Relaxed structures from a DFT study of the aqueous equilibrium C10H16N2O8 ⇌ C10H15N2O8⁻ + H⁺; ligand, in any protonation state: ethylenediaminetetraacetate

They can include metastable forms and fragments. Learned potentials proposed many of the starting structures.

A dissolved species (10 C, 15 H, 2 N and 8 O atoms, charge -1, singlet), relaxed in B3LYP-D4 in a continuum of water:
35
pbc="F F F"
O 0.05 -0.461 -2.085
C 0.412 0.675 -2.32
O 1.056 1.04 -3.418
C 0.17 1.857 -1.412
N -0.52 1.486 -0.143
C -1.465 2.569 0.29
C -2.701 2.672 -0.622
O -3.444 3.659 -0.392
O -2.876 1.772 -1.479
C 0.421 1.151 0.985
C 1.364 -0.012 0.748
N 0.731 -1.37 0.615
C -0.157 -1.743 1.764
C -1.618 -1.312 1.561
O -1.93 -0.803 0.449
O -2.385 -1.535 2.523
C 1.782 -2.407 0.364
C 1.193 -3.658 -0.312
O 0.046 -3.555 -0.815
O 1.942 -4.665 -0.33
H -0.452 2.571 -1.967
H 1.12 2.357 -1.177
H -1.804 2.322 1.304
H -0.912 3.517 0.325
H -0.198 0.997 1.876
H 1.038 2.042 1.159
H 2.033 -0.062 1.618
H 1.99 0.137 -0.139
H 0.259 -1.313 2.684
H -0.145 -2.835 1.865
H 2.27 -2.65 1.317
H 2.53 -1.974 -0.314
H -1.119 0.636 -0.286
H 0.131 -1.372 -0.233
H 1.189 0.268 -4.002

A dissolved species (10 C, 15 H, 2 N and 8 O atoms, charge -1, singlet), relaxed in B3LYP-D4 in a continuum of water:
35
pbc="F F F"
O 1.291 0.922 -3.314
C 0.493 0.77 -2.414
O -0.177 -0.353 -2.188
C 0.127 1.902 -1.478
N -0.525 1.514 -0.189
C -1.464 2.591 0.275
C -2.741 2.669 -0.581
O -3.483 3.652 -0.332
O -2.946 1.754 -1.416
C 0.459 1.191 0.907
C 1.405 0.035 0.648
N 0.795 -1.339 0.585
C -0.05 -1.687 1.773
C -1.518 -1.261 1.605
O -1.867 -0.801 0.482
O -2.251 -1.44 2.602
C 1.849 -2.371 0.323
C 1.257 -3.589 -0.409
O 0.127 -3.438 -0.94
O 1.983 -4.611 -0.441
H -0.57 2.536 -2.041
H 1.023 2.495 -1.256
H -1.755 2.353 1.306
H -0.921 3.546 0.275
H -0.125 1.041 1.822
H 1.075 2.088 1.053
H 2.12 0.02 1.482
H 1.983 0.169 -0.274
H 0.397 -1.236 2.668
H -0.034 -2.777 1.895
H 2.318 -2.649 1.275
H 2.612 -1.922 -0.328
H -1.122 0.662 -0.311
H 0.158 -1.393 -0.234
H 0.074 -1.044 -2.833

A dissolved species with 12 outer waters (10 C, 39 H, 2 N and 20 O atoms, charge -1, singlet), relaxed in B3LYP-D4 in a continuum of water:
71
pbc="F F F"
O 1.81 0.062 -1.338
C 2.075 1.246 -1.497
O 2.535 1.745 -2.612
C 1.909 2.247 -0.374
N 0.845 1.781 0.577
C -0.231 2.805 0.762
C -1.036 3.002 -0.526
O -2.018 3.794 -0.445
O -0.683 2.362 -1.541
C 1.361 1.299 1.906
C 2.33 0.134 1.82
N 1.781 -1.116 1.186
C 0.569 -1.684 1.866
C -0.741 -1.363 1.146
O -0.737 -0.439 0.275
O -1.731 -2.047 1.476
C 2.863 -2.14 1.036
C 2.488 -3.214 0.005
O 1.488 -2.99 -0.726
O 3.235 -4.22 -0.042
H 1.651 3.233 -0.769
H 2.865 2.343 0.16
H -0.907 2.441 1.546
H 0.223 3.747 1.098
H 0.481 1.049 2.511
H 1.882 2.137 2.387
H 2.635 -0.124 2.843
H 3.231 0.398 1.255
H 0.525 -1.302 2.895
H 0.675 -2.772 1.922
H 3.072 -2.58 2.02
H 3.768 -1.628 0.682
H 0.341 0.952 0.172
H 1.519 -0.865 0.208
H 2.591 0.998 -3.324
O -3.447 0.4 0.212
H -3.661 1.089 -0.454
H -2.502 0.167 0.091
O -0.573 -4.827 -1.135
H -1.361 -4.242 -1.082
H 0.188 -4.22 -1.01
O -1.381 -1.087 -2.383
H -1.097 -0.801 -1.488
H -1.793 -0.283 -2.784
O -2.353 1.295 -3.385
H -3.214 1.544 -3
H -1.721 1.78 -2.797
O -3.45 1.647 2.658
H -3.465 1.204 1.774
H -3.335 2.605 2.459
O 2.524 -0.134 -4.373
H 1.98 -0.885 -4.004
H 3.395 -0.515 -4.562
O 0.967 -2.148 -3.394
H 0.109 -1.735 -3.131
H 1.308 -2.492 -2.543
O -4.162 2.48 -1.539
H -5.009 2.902 -1.33
H -3.463 3.095 -1.207
O -1.387 0.563 4.088
H -2.116 0.991 3.572
H -1.046 1.267 4.659
O -2.783 -3.057 -0.958
H -2.565 -2.695 -0.072
H -2.429 -2.377 -1.572
O 5.332 -4.638 1.658
H 4.554 -4.47 1.07
H 4.955 -5.043 2.453
O -3.069 4.333 2.001
H -2.682 4.2 1.097
H -3.907 4.795 1.852

A dissolved species with 12 outer waters (10 C, 39 H, 2 N and 20 O atoms, charge -1, singlet), relaxed in B3LYP-D4 in a continuum of water:
71
pbc="F F F"
O 0.964 -0.516 -0.789
C 1.24 0.593 -1.222
O 1.392 0.876 -2.489
C 1.471 1.775 -0.303
N 0.708 1.602 0.977
C -0.195 2.761 1.262
C -1.343 2.874 0.253
O -2.203 3.751 0.531
O -1.346 2.106 -0.742
C 1.574 1.298 2.172
C 2.369 0.01 2.066
N 1.547 -1.247 1.959
C 0.596 -1.453 3.101
C -0.803 -0.916 2.781
O -0.987 -0.428 1.632
O -1.662 -1.013 3.686
C 2.425 -2.434 1.714
C 1.65 -3.551 1.006
O 0.447 -3.341 0.732
O 2.313 -4.589 0.731
H 1.168 2.705 -0.79
H 2.546 1.849 -0.084
H -0.624 2.613 2.261
H 0.403 3.683 1.27
H 0.917 1.302 3.049
H 2.287 2.126 2.281
H 2.985 -0.08 2.97
H 3.038 0.019 1.198
H 1.004 -0.97 3.998
H 0.512 -2.527 3.301
H 2.845 -2.777 2.669
H 3.251 -2.12 1.063
H 0.059 0.781 0.899
H 0.966 -1.165 1.099
H 1.161 0.057 -3.103
O -1.389 -2.123 -2.776
H -1.123 -2.972 -2.344
H -1.719 -1.55 -2.043
O 1.033 3.527 -3.528
H 1.057 4.102 -2.748
H 1.174 2.627 -3.171
O -1.515 3.626 -4.735
H -0.63 3.598 -4.31
H -2.126 3.266 -4.05
O -4.351 4.406 -1.012
H -3.565 4.185 -0.449
H -4.243 5.342 -1.238
O 1.74 -5.899 -1.629
H 1.958 -5.45 -0.775
H 2.407 -5.58 -2.255
O -3.875 0.462 2.978
H -4.047 0.238 2.051
H -3.087 -0.088 3.222
O -3.17 2.559 -2.766
H -2.508 2.356 -2.062
H -3.722 3.247 -2.334
O -3.386 3.226 3.077
H -2.971 3.456 2.221
H -3.532 2.254 3.028
O -2.405 -0.512 -0.738
H -2.009 -0.712 0.136
H -2.123 0.415 -0.871
O -0.689 -4.454 -1.474
H -0.343 -4.079 -0.626
H 0.069 -4.999 -1.775
O 0.712 -1.032 -3.991
H -0.07 -1.468 -3.534
H 1.391 -1.721 -4.062
O 4.947 -4.911 1.394
H 5.437 -4.237 0.899
H 4 -4.757 1.152

A dissolved species with 12 outer waters (10 C, 39 H, 2 N and 20 O atoms, charge -1, singlet), relaxed in B3LYP-D4 in a continuum of water:
71
pbc="F F F"
O 1.52 -0.433 -1.377
C 1.834 0.673 -1.797
O 2.641 0.89 -2.798
C 1.299 1.96 -1.203
N 0.408 1.732 -0.025
C -0.67 2.769 0.048
C -1.706 2.657 -1.074
O -2.54 3.605 -1.105
O -1.683 1.665 -1.838
C 1.137 1.697 1.297
C 2.226 0.653 1.43
N 1.76 -0.776 1.381
C 0.784 -1.143 2.463
C -0.672 -1.124 1.992
O -0.936 -0.521 0.909
O -1.495 -1.709 2.726
C 2.935 -1.705 1.335
C 2.558 -3.074 0.755
O 1.365 -3.251 0.394
O 3.499 -3.899 0.668
H 0.733 2.475 -1.988
H 2.126 2.616 -0.901
H -1.196 2.634 1.001
H -0.199 3.76 0.048
H 0.37 1.584 2.07
H 1.607 2.681 1.425
H 2.703 0.802 2.408
H 3.003 0.767 0.666
H 0.906 -0.443 3.301
H 1.024 -2.146 2.827
H 3.351 -1.802 2.347
H 3.696 -1.256 0.685
H -0.082 0.815 -0.107
H 1.284 -0.908 0.468
H 3.046 0.009 -3.178
O -1.226 1.769 4.062
H -2.013 2.038 3.523
H -0.604 2.506 3.972
O -3.246 4.824 1.219
H -2.512 5.36 1.554
H -2.924 4.459 0.357
O 3.628 -5.241 -1.713
H 4.574 -5.387 -1.863
H 3.575 -4.81 -0.823
O -4.351 0.699 -1.79
H -4.834 1.555 -1.791
H -3.431 0.971 -1.996
O 2.421 -3.474 -3.486
H 1.541 -3.363 -3.047
H 2.903 -4.096 -2.89
O -3.467 2.414 2.626
H -3.384 3.263 2.135
H -3.552 1.708 1.938
O -3.62 0.301 0.895
H -3.906 0.43 -0.038
H -2.693 -0.023 0.846
O -0.638 -4.443 1.977
H -1.048 -3.645 2.359
H 0.084 -4.082 1.421
O 3.725 -1.18 -3.786
H 4.594 -1.306 -3.373
H 3.232 -2.043 -3.64
O 0.089 -3.373 -2.055
H 0.538 -3.376 -1.182
H -0.479 -2.568 -2.031
O -1.612 -1.222 -1.676
H -1.498 -0.297 -1.961
H -1.454 -1.154 -0.711
O -5.18 3.378 -1.766
H -4.222 3.506 -1.558
H -5.647 3.648 -0.96

A dissolved species with 12 outer waters (10 C, 39 H, 2 N and 20 O atoms, charge -1, singlet), relaxed in B3LYP-D4 in a continuum of water:
71
pbc="F F F"
O -0.265 -0.867 -0.007
C -0.893 -1.185 -1.059
O -1.654 -2.169 -1.172
C -0.751 -0.279 -2.279
N 0.238 0.826 -2.079
C 0.042 1.968 -3.03
C 0.221 1.65 -4.517
O -0.018 2.624 -5.285
O 0.583 0.505 -4.869
C 1.679 0.361 -2.005
C 2.422 1.03 -0.866
N 1.936 0.541 0.482
C 2.757 -0.612 0.964
C 2.147 -1.398 2.124
O 0.905 -1.812 2.054
O 2.846 -1.688 3.086
C 1.816 1.635 1.487
C 0.614 2.546 1.207
O -0.159 2.246 0.253
O 0.469 3.511 1.991
H -0.459 -0.868 -3.154
H -1.728 0.18 -2.48
H -0.97 2.359 -2.861
H 0.755 2.754 -2.743
H 2.172 0.612 -2.948
H 1.69 -0.731 -1.906
H 3.493 0.808 -0.942
H 2.3 2.119 -0.899
H 3.741 -0.237 1.266
H 2.877 -1.312 0.124
H 2.752 2.209 1.504
H 1.669 1.186 2.479
H 0.012 1.269 -1.149
H 0.966 0.161 0.315
H 0.386 -1.56 1.221
O -2.592 -3.148 2.846
H -2.023 -2.737 3.549
H -1.978 -3.536 2.177
O -1.223 0.665 4.132
H -1.602 0.854 3.24
H -0.554 1.365 4.303
O -1.169 -1.974 4.836
H -0.246 -2.3 4.933
H -1.098 -1.018 4.594
O -4.34 -4.993 3.874
H -3.833 -5.551 4.482
H -3.68 -4.346 3.52
O -0.751 5.119 -4.434
H -0.47 4.215 -4.723
H -0.133 5.72 -4.875
O -1.073 -4.108 0.748
H -1.28 -3.422 0.068
H -0.131 -3.984 0.94
O -2.407 1.126 1.669
H -1.708 1.391 1.042
H -2.751 0.255 1.355
O 0.596 2.751 4.628
H 1.492 2.447 4.835
H 0.654 3.1 3.706
O -3.506 -1.326 0.979
H -3.233 -1.933 1.71
H -3.029 -1.675 0.204
O 1.411 -3 5.107
H 1.83 -2.782 5.953
H 1.964 -2.555 4.426
O -0.577 2.445 -7.956
H -1.182 3.189 -8.088
H -0.352 2.475 -6.994
O 1.376 -0.208 -7.386
H 1.071 0.08 -6.489
H 1.934 -0.981 -7.217

A dissolved species with 12 outer waters (10 C, 39 H, 2 N and 20 O atoms, charge -1, singlet), relaxed in B3LYP-D4 in a continuum of water:
71
pbc="F F F"
O -0.197 -1.358 1.611
C -0.394 -1.578 0.378
O -0.99 -2.575 -0.079
C 0.091 -0.529 -0.621
N 0.893 0.555 0.027
C 0.91 1.834 -0.754
C 1.264 1.701 -2.235
O 0.74 2.557 -2.992
O 2.047 0.776 -2.585
C 2.262 0.113 0.491
C 2.563 0.657 1.876
N 1.686 0.005 2.926
C 2.378 -1.169 3.543
C 1.48 -2.113 4.345
O 0.358 -2.549 3.802
O 1.835 -2.508 5.44
C 1.161 0.973 3.935
C 0.067 1.882 3.356
O -0.32 1.676 2.172
O -0.377 2.755 4.133
H 0.686 -1.003 -1.409
H -0.791 -0.067 -1.084
H -0.081 2.283 -0.646
H 1.637 2.505 -0.274
H 3.006 0.489 -0.219
H 2.303 -0.982 0.473
H 3.61 0.459 2.134
H 2.403 1.74 1.921
H 3.176 -0.798 4.196
H 2.823 -1.759 2.728
H 1.998 1.566 4.326
H 0.722 0.405 4.766
H 0.358 0.848 0.889
H 0.852 -0.383 2.409
H 0.127 -2.198 2.878
O -0.152 -3.169 -4.412
H 0.104 -2.235 -4.596
H -0.452 -3.522 -5.263
O 1.094 2.031 -5.7
H 2.044 1.794 -5.665
H 0.916 2.295 -4.764
O 0.496 -0.492 -4.579
H 1.079 -0.223 -3.837
H 0.599 0.253 -5.211
O -2.105 2.233 -2.282
H -2.164 1.352 -2.73
H -1.213 2.548 -2.525
O -2.133 -0.137 -3.643
H -2.264 -0.998 -3.178
H -1.216 -0.21 -3.991
O -4.246 -0.538 0.439
H -3.592 0.194 0.496
H -3.844 -1.308 0.899
O 3.661 1.191 -4.786
H 3.952 0.32 -5.094
H 3.104 1.007 -3.99
O -2.616 1.735 0.444
H -2.332 1.925 -0.479
H -1.817 1.792 1.004
O -2.193 -2.68 -2.556
H -1.732 -2.635 -1.687
H -1.495 -2.95 -3.197
O -2.301 4.398 3.053
H -1.611 3.807 3.444
H -2.445 5.084 3.722
O -3.223 -2.89 1.611
H -2.941 -2.783 2.546
H -2.392 -2.924 1.091
O -2.495 -2.56 4.313
H -2.834 -3.28 4.867
H -1.525 -2.633 4.375

A dissolved species with 12 outer waters (10 C, 39 H, 2 N and 20 O atoms, charge -1, singlet), relaxed in B3LYP-D4 in a continuum of water:
71
pbc="F F F"
O -1.176 -1.904 0.884
C -1.454 -2.454 -0.236
O -2.095 -3.505 -0.378
C -1.009 -1.719 -1.5
N -0.139 -0.54 -1.207
C -0.141 0.497 -2.288
C 0.46 0.087 -3.633
O 0.459 1.014 -4.493
O 0.902 -1.073 -3.793
C 1.255 -0.915 -0.745
C 1.7 -0.082 0.441
N 0.914 -0.427 1.69
C 1.614 -1.484 2.482
C 0.768 -2.178 3.55
O -0.442 -2.605 3.234
O 1.231 -2.386 4.655
C 0.562 0.774 2.501
C -0.483 1.643 1.795
O -1.008 1.208 0.737
O -0.754 2.74 2.343
H -0.482 -2.401 -2.175
H -1.911 -1.352 -2.01
H -1.184 0.809 -2.435
H 0.414 1.363 -1.901
H 1.949 -0.752 -1.575
H 1.265 -1.985 -0.509
H 2.761 -0.269 0.645
H 1.579 0.989 0.241
H 2.491 -1.036 2.961
H 1.945 -2.263 1.78
H 1.478 1.345 2.707
H 0.137 0.441 3.457
H -0.59 -0.02 -0.412
H 0.01 -0.85 1.355
H -0.761 -2.441 2.283
O 2.918 -1.662 -5.54
H 3.666 -1.912 -4.977
H 2.174 -1.477 -4.912
O 1.468 3.599 -0.812
H 0.597 3.935 -0.509
H 1.409 3.558 -1.794
O 3.906 2.986 -4.771
H 3.534 2.233 -5.3
H 4.521 2.575 -4.146
O -3.606 -1.033 2.019
H -3.952 -1.956 1.958
H -2.707 -1.138 1.646
O -1.001 4.529 0.251
H -0.911 5.431 0.592
H -1.014 3.953 1.051
O -2.586 -4.329 4.088
H -2.299 -5.25 4.186
H -1.762 -3.823 3.952
O 1.397 3.492 -3.604
H 0.962 2.657 -3.891
H 2.314 3.399 -3.951
O -2.572 -0.647 4.578
H -1.824 -1.261 4.531
H -3.01 -0.757 3.703
O 2.611 1.05 -6.199
H 1.782 1.053 -5.659
H 2.925 0.126 -6.085
O -3.741 1.163 0.2
H -3.915 0.393 0.778
H -2.782 1.321 0.337
O -3.994 -3.779 1.725
H -3.313 -3.784 1.017
H -3.508 -4.038 2.541
O 0.559 3.693 4.561
H 1.374 4.097 4.229
H 0.114 3.334 3.755
